Relaxed structures from a DFT study of the reaction PH3(g) + CH3* → PH2* + CH4(g) (exchange with a surface group; the molecule's H atom bonds to the surface group's C atom, and the rest of the molecule stays on the surface) at a surface Ga atom on otherwise clean GaP(001)-2×4 with mixed dimers

They can include metastable forms and reference structures, such as a clean host or a free molecule. Learned potentials proposed many of the starting structures, and made any amorphous part.

A slab (CGa50H31P51), relaxed in r2SCAN+rVV10 with the first 56 atoms held:
133
Lattice="15.3776 0 0 0 15.3776 0 0 0 25" pbc="T T F"
H 0.835 0 6
H 3.01 0 6
H 6.854 0 6
H 8.524 0 6
H 10.698 0 6
H 14.543 0 6
H 3.01 3.844 6
H 4.679 3.844 6
H 6.854 3.844 6
H 10.698 3.844 6
H 12.368 3.844 6
H 14.543 3.844 6
H 0.835 7.689 6
H 3.01 7.689 6
H 6.854 7.689 6
H 8.524 7.689 6
H 10.698 7.689 6
H 14.543 7.689 6
H 3.01 11.533 6
H 4.679 11.533 6
H 6.854 11.533 6
H 10.698 11.533 6
H 12.368 11.533 6
H 14.543 11.533 6
P 1.922 0 6.929
P 5.767 0 6.929
P 9.611 0 6.929
P 13.455 0 6.929
P 1.922 3.844 6.929
P 5.767 3.844 6.929
P 9.611 3.844 6.929
P 13.455 3.844 6.929
P 1.922 7.689 6.929
P 5.767 7.689 6.929
P 9.611 7.689 6.929
P 13.455 7.689 6.929
P 1.922 11.533 6.929
P 5.767 11.533 6.929
P 9.611 11.533 6.929
P 13.455 11.533 6.929
Ga 1.922 1.922 8.288
Ga 5.767 1.922 8.288
Ga 9.611 1.922 8.288
Ga 13.455 1.922 8.288
Ga 1.922 5.767 8.288
Ga 5.767 5.767 8.288
Ga 9.611 5.767 8.288
Ga 13.455 5.767 8.288
Ga 1.922 9.611 8.288
Ga 5.767 9.611 8.288
Ga 9.611 9.611 8.288
Ga 13.455 9.611 8.288
Ga 1.922 13.455 8.288
Ga 5.767 13.455 8.288
Ga 9.611 13.455 8.288
Ga 13.455 13.455 8.288
P 3.849 1.915 9.62
P 11.558 1.914 9.613
P 7.706 1.977 9.623
P 7.705 5.723 9.601
P 3.85 5.772 9.628
P 11.561 5.773 9.624
P 3.85 9.591 9.625
P 11.559 9.592 9.616
P 7.706 9.659 9.626
P 7.705 13.411 9.601
P 3.849 13.465 9.624
P 11.563 13.47 9.623
P 0.022 1.958 9.731
P 0.023 5.734 9.744
P 0.022 9.64 9.731
P 0.022 13.426 9.738
Ga 3.904 0.007 10.949
Ga 11.656 0.013 10.95
Ga 7.743 7.677 10.893
Ga 7.735 15.372 10.88
Ga 3.912 3.837 10.998
Ga 11.529 3.837 10.987
Ga 7.774 3.867 11.026
Ga 3.919 7.681 10.964
Ga 11.643 7.685 10.956
Ga 3.916 11.525 10.979
Ga 11.527 11.525 10.966
Ga 7.768 11.552 11.018
Ga 0.043 0.009 11.117
Ga 0.041 7.695 11.128
Ga 0.079 3.838 11.208
Ga 0.083 11.526 11.182
P 5.85 7.621 12.237
P 9.678 7.625 12.195
P 5.836 15.338 12.222
P 9.679 15.345 12.182
P 5.861 3.884 12.364
P 9.639 3.898 12.404
P 5.857 11.576 12.358
P 9.636 11.582 12.39
P 2.057 0.038 12.507
P 13.458 0.039 12.549
P 13.378 3.824 12.508
P 2.062 7.677 12.524
P 13.438 7.685 12.533
P 13.402 11.516 12.511
P 2.093 3.836 12.59
P 2.084 11.515 12.57
Ga 3.121 13.497 13.403
Ga 12.385 13.487 13.392
Ga 3.251 1.909 13.528
Ga 12.254 1.921 13.527
Ga 3.235 5.778 13.475
Ga 3.187 9.567 13.472
Ga 12.325 9.577 13.468
Ga 5.933 1.864 13.605
Ga 9.565 1.856 13.595
Ga 12.409 5.763 13.614
Ga 5.795 9.544 13.566
Ga 9.717 9.533 13.552
Ga 5.821 5.817 13.843
Ga 9.817 5.851 13.831
Ga 5.63 13.513 13.795
Ga 9.881 13.538 13.785
Ga 7.754 14.494 14.712
H 0.147 5.676 14.812
P 7.764 8.956 14.865
P 7.753 1.451 15.099
Ga 7.822 6.457 15.27
P 14.22 5.721 15.352
H 7.777 9.686 16.08
H 14.333 4.653 16.27
H 14.394 6.793 16.255
C 7.782 6.229 17.233
H 7.789 5.163 17.469
H 6.883 6.674 17.66
H 8.656 6.693 17.693

A slab (CGa50H31P51), relaxed in r2SCAN+rVV10 with the first 56 atoms held:
133
Lattice="15.3776 0 0 0 15.3776 0 0 0 25" pbc="T T F"
H 0.835 0 6
H 3.01 0 6
H 6.854 0 6
H 8.524 0 6
H 10.698 0 6
H 14.543 0 6
H 3.01 3.844 6
H 4.679 3.844 6
H 6.854 3.844 6
H 10.698 3.844 6
H 12.368 3.844 6
H 14.543 3.844 6
H 0.835 7.689 6
H 3.01 7.689 6
H 6.854 7.689 6
H 8.524 7.689 6
H 10.698 7.689 6
H 14.543 7.689 6
H 3.01 11.533 6
H 4.679 11.533 6
H 6.854 11.533 6
H 10.698 11.533 6
H 12.368 11.533 6
H 14.543 11.533 6
P 1.922 0 6.929
P 5.767 0 6.929
P 9.611 0 6.929
P 13.455 0 6.929
P 1.922 3.844 6.929
P 5.767 3.844 6.929
P 9.611 3.844 6.929
P 13.455 3.844 6.929
P 1.922 7.689 6.929
P 5.767 7.689 6.929
P 9.611 7.689 6.929
P 13.455 7.689 6.929
P 1.922 11.533 6.929
P 5.767 11.533 6.929
P 9.611 11.533 6.929
P 13.455 11.533 6.929
Ga 1.922 1.922 8.288
Ga 5.767 1.922 8.288
Ga 9.611 1.922 8.288
Ga 13.455 1.922 8.288
Ga 1.922 5.767 8.288
Ga 5.767 5.767 8.288
Ga 9.611 5.767 8.288
Ga 13.455 5.767 8.288
Ga 1.922 9.611 8.288
Ga 5.767 9.611 8.288
Ga 9.611 9.611 8.288
Ga 13.455 9.611 8.288
Ga 1.922 13.455 8.288
Ga 5.767 13.455 8.288
Ga 9.611 13.455 8.288
Ga 13.455 13.455 8.288
P 3.849 1.915 9.62
P 11.559 1.914 9.613
P 7.706 1.976 9.623
P 7.705 5.722 9.6
P 3.85 5.772 9.627
P 11.561 5.775 9.624
P 3.85 9.592 9.625
P 11.559 9.593 9.617
P 7.706 9.659 9.627
P 7.705 13.411 9.601
P 3.849 13.464 9.625
P 11.563 13.471 9.623
P 0.022 1.958 9.731
P 0.022 5.734 9.744
P 0.022 9.64 9.731
P 0.022 13.426 9.739
Ga 3.905 0.008 10.949
Ga 11.656 0.014 10.949
Ga 7.743 7.676 10.894
Ga 7.736 15.371 10.882
Ga 3.912 3.838 10.998
Ga 11.529 3.838 10.987
Ga 7.774 3.867 11.026
Ga 3.919 7.681 10.963
Ga 11.644 7.686 10.957
Ga 3.916 11.525 10.98
Ga 11.526 11.527 10.967
Ga 7.767 11.552 11.019
Ga 0.042 0.009 11.118
Ga 0.042 7.695 11.129
Ga 0.078 3.838 11.209
Ga 0.082 11.526 11.183
P 5.85 7.619 12.237
P 9.678 7.625 12.194
P 5.837 15.337 12.224
P 9.68 15.345 12.183
P 5.861 3.883 12.364
P 9.638 3.897 12.404
P 5.857 11.575 12.36
P 9.635 11.583 12.391
P 2.058 0.039 12.507
P 13.457 0.04 12.548
P 13.378 3.825 12.508
P 2.063 7.676 12.524
P 13.438 7.687 12.535
P 13.402 11.517 12.513
P 2.093 3.836 12.59
P 2.084 11.515 12.571
Ga 3.12 13.498 13.402
Ga 12.384 13.488 13.396
Ga 3.252 1.909 13.527
Ga 12.253 1.921 13.527
Ga 3.235 5.778 13.476
Ga 3.188 9.566 13.472
Ga 12.323 9.578 13.467
Ga 5.932 1.863 13.606
Ga 9.562 1.856 13.595
Ga 12.411 5.767 13.614
Ga 5.796 9.542 13.567
Ga 9.717 9.533 13.552
Ga 5.82 5.815 13.844
Ga 9.817 5.851 13.83
Ga 5.627 13.511 13.798
Ga 9.879 13.538 13.787
Ga 7.751 14.491 14.714
H 0.137 5.598 14.838
P 7.764 8.954 14.865
P 7.752 1.451 15.101
Ga 7.823 6.45 15.268
P 14.207 5.653 15.367
H 7.777 9.687 16.078
H 14.27 4.524 16.211
H 14.412 6.655 16.343
C 7.779 6.219 17.231
H 7.806 5.154 17.466
H 6.868 6.646 17.652
H 8.641 6.7 17.695

A slab (CGa50H31P51), relaxed in r2SCAN+rVV10 with the first 56 atoms held:
133
Lattice="15.3776 0 0 0 15.3776 0 0 0 25" pbc="T T F"
H 0.835 0 6
H 3.01 0 6
H 6.854 0 6
H 8.524 0 6
H 10.698 0 6
H 14.543 0 6
H 3.01 3.844 6
H 4.679 3.844 6
H 6.854 3.844 6
H 10.698 3.844 6
H 12.368 3.844 6
H 14.543 3.844 6
H 0.835 7.689 6
H 3.01 7.689 6
H 6.854 7.689 6
H 8.524 7.689 6
H 10.698 7.689 6
H 14.543 7.689 6
H 3.01 11.533 6
H 4.679 11.533 6
H 6.854 11.533 6
H 10.698 11.533 6
H 12.368 11.533 6
H 14.543 11.533 6
P 1.922 0 6.929
P 5.767 0 6.929
P 9.611 0 6.929
P 13.455 0 6.929
P 1.922 3.844 6.929
P 5.767 3.844 6.929
P 9.611 3.844 6.929
P 13.455 3.844 6.929
P 1.922 7.689 6.929
P 5.767 7.689 6.929
P 9.611 7.689 6.929
P 13.455 7.689 6.929
P 1.922 11.533 6.929
P 5.767 11.533 6.929
P 9.611 11.533 6.929
P 13.455 11.533 6.929
Ga 1.922 1.922 8.288
Ga 5.767 1.922 8.288
Ga 9.611 1.922 8.288
Ga 13.455 1.922 8.288
Ga 1.922 5.767 8.288
Ga 5.767 5.767 8.288
Ga 9.611 5.767 8.288
Ga 13.455 5.767 8.288
Ga 1.922 9.611 8.288
Ga 5.767 9.611 8.288
Ga 9.611 9.611 8.288
Ga 13.455 9.611 8.288
Ga 1.922 13.455 8.288
Ga 5.767 13.455 8.288
Ga 9.611 13.455 8.288
Ga 13.455 13.455 8.288
P 3.849 1.915 9.618
P 11.56 1.909 9.615
P 7.705 1.975 9.622
P 7.705 5.722 9.599
P 3.851 5.772 9.626
P 11.56 5.777 9.622
P 3.85 9.594 9.622
P 11.562 9.592 9.622
P 7.704 9.664 9.623
P 7.704 13.409 9.598
P 3.849 13.466 9.625
P 11.563 13.47 9.625
P 0.02 1.958 9.732
P 0.021 5.734 9.744
P 0.021 9.64 9.73
P 0.021 13.426 9.739
Ga 7.731 7.681 10.883
Ga 7.733 15.368 10.878
Ga 3.903 0.009 10.95
Ga 11.662 0.009 10.958
Ga 3.909 3.837 10.996
Ga 11.536 3.837 10.978
Ga 7.768 3.865 11.024
Ga 3.915 7.684 10.959
Ga 11.65 7.684 10.964
Ga 3.915 11.526 10.98
Ga 11.527 11.527 10.972
Ga 7.765 11.553 11.02
Ga 0.04 0.009 11.123
Ga 0.04 7.695 11.128
Ga 0.08 3.839 11.209
Ga 0.082 11.526 11.183
P 5.845 7.625 12.233
P 9.666 7.638 12.182
P 5.837 15.34 12.223
P 9.675 15.333 12.174
P 5.859 3.888 12.364
P 9.638 3.886 12.396
P 5.855 11.579 12.359
P 9.632 11.58 12.393
P 2.058 0.04 12.508
P 13.38 3.83 12.518
P 2.061 7.681 12.512
P 13.401 11.514 12.517
P 13.46 0.042 12.561
P 2.093 3.831 12.582
P 13.454 7.676 12.564
P 2.082 11.517 12.57
Ga 3.118 13.499 13.404
Ga 12.386 13.487 13.4
Ga 3.25 1.911 13.532
Ga 12.242 1.933 13.534
Ga 3.201 5.778 13.468
Ga 12.296 5.755 13.476
Ga 3.179 9.566 13.472
Ga 12.32 9.574 13.471
Ga 9.574 1.837 13.587
Ga 5.933 1.867 13.606
Ga 5.785 9.547 13.566
Ga 9.713 9.533 13.56
Ga 5.773 5.823 13.836
Ga 9.724 5.858 13.807
Ga 5.626 13.516 13.797
Ga 9.878 13.536 13.787
Ga 7.751 14.493 14.714
P 7.751 8.955 14.867
P 7.761 1.456 15.096
Ga 7.755 6.46 15.271
H 7.765 9.682 16.084
H 10.234 3.744 16.194
P 11.63 3.816 16.423
C 7.792 6.193 17.228
H 11.532 4.913 17.32
H 7.758 5.123 17.442
H 11.613 2.84 17.455
H 8.708 6.604 17.656
H 6.935 6.669 17.704

A slab (Ga50H27P51), relaxed in r2SCAN+rVV10 with the first 56 atoms held:
128
Lattice="15.3776 0 0 0 15.3776 0 0 0 25" pbc="T T F"
H 0.835 0 6
H 3.01 0 6
H 6.854 0 6
H 8.524 0 6
H 10.698 0 6
H 14.543 0 6
H 3.01 3.844 6
H 4.679 3.844 6
H 6.854 3.844 6
H 10.698 3.844 6
H 12.368 3.844 6
H 14.543 3.844 6
H 0.835 7.689 6
H 3.01 7.689 6
H 6.854 7.689 6
H 8.524 7.689 6
H 10.698 7.689 6
H 14.543 7.689 6
H 3.01 11.533 6
H 4.679 11.533 6
H 6.854 11.533 6
H 10.698 11.533 6
H 12.368 11.533 6
H 14.543 11.533 6
P 1.922 0 6.929
P 5.767 0 6.929
P 9.611 0 6.929
P 13.455 0 6.929
P 1.922 3.844 6.929
P 5.767 3.844 6.929
P 9.611 3.844 6.929
P 13.455 3.844 6.929
P 1.922 7.689 6.929
P 5.767 7.689 6.929
P 9.611 7.689 6.929
P 13.455 7.689 6.929
P 1.922 11.533 6.929
P 5.767 11.533 6.929
P 9.611 11.533 6.929
P 13.455 11.533 6.929
Ga 1.922 1.922 8.288
Ga 5.767 1.922 8.288
Ga 9.611 1.922 8.288
Ga 13.455 1.922 8.288
Ga 1.922 5.767 8.288
Ga 5.767 5.767 8.288
Ga 9.611 5.767 8.288
Ga 13.455 5.767 8.288
Ga 1.922 9.611 8.288
Ga 5.767 9.611 8.288
Ga 9.611 9.611 8.288
Ga 13.455 9.611 8.288
Ga 1.922 13.455 8.288
Ga 5.767 13.455 8.288
Ga 9.611 13.455 8.288
Ga 13.455 13.455 8.288
P 3.848 1.909 9.615
P 11.559 1.917 9.612
P 7.706 1.98 9.626
P 7.705 5.723 9.601
P 3.851 5.769 9.628
P 11.558 5.77 9.62
P 3.851 9.598 9.623
P 11.556 9.582 9.621
P 7.706 9.663 9.627
P 7.705 13.413 9.602
P 3.85 13.467 9.624
P 11.564 13.469 9.622
P 0.023 1.959 9.731
P 0.022 5.731 9.747
P 0.023 9.641 9.73
P 0.024 13.428 9.739
Ga 11.66 0.015 10.946
Ga 7.748 7.679 10.885
Ga 7.742 15.374 10.884
Ga 3.905 0.008 10.952
Ga 3.906 3.826 10.99
Ga 11.552 3.843 10.992
Ga 7.786 3.872 11.032
Ga 3.913 7.685 10.953
Ga 11.651 7.665 10.965
Ga 3.916 11.531 10.98
Ga 11.532 11.523 10.962
Ga 7.772 11.555 11.022
Ga 0.042 0.012 11.12
Ga 0.011 7.696 11.126
Ga 0.05 3.833 11.219
Ga 0.082 11.528 11.181
P 5.851 7.635 12.23
P 9.669 7.63 12.21
P 5.838 15.337 12.223
P 9.686 15.346 12.181
P 5.857 3.867 12.351
P 9.653 3.886 12.4
P 5.858 11.587 12.358
P 9.643 11.588 12.387
P 2.061 0.042 12.509
P 13.459 0.041 12.547
P 13.374 3.845 12.515
P 2.053 7.697 12.508
P 13.429 7.66 12.528
P 13.408 11.523 12.51
P 2.086 3.811 12.578
P 2.085 11.524 12.57
Ga 3.121 5.775 13.424
Ga 3.126 13.505 13.411
Ga 12.39 13.492 13.398
Ga 3.265 1.901 13.548
Ga 12.283 1.939 13.521
Ga 3.17 9.579 13.476
Ga 12.382 9.564 13.456
Ga 9.612 1.85 13.606
Ga 5.955 1.855 13.61
Ga 5.766 9.562 13.565
Ga 9.799 9.553 13.558
Ga 5.639 5.795 13.792
Ga 10.141 5.813 13.773
Ga 5.635 13.52 13.807
Ga 9.888 13.541 13.783
Ga 12.683 5.76 13.851
Ga 7.895 6.483 14.676
Ga 7.767 14.494 14.715
P 7.782 8.981 14.811
P 7.776 1.452 15.099
H 15.14 5.483 15.221
P 13.938 5.949 15.826
H 7.778 9.457 16.145
H 13.6 4.658 16.32
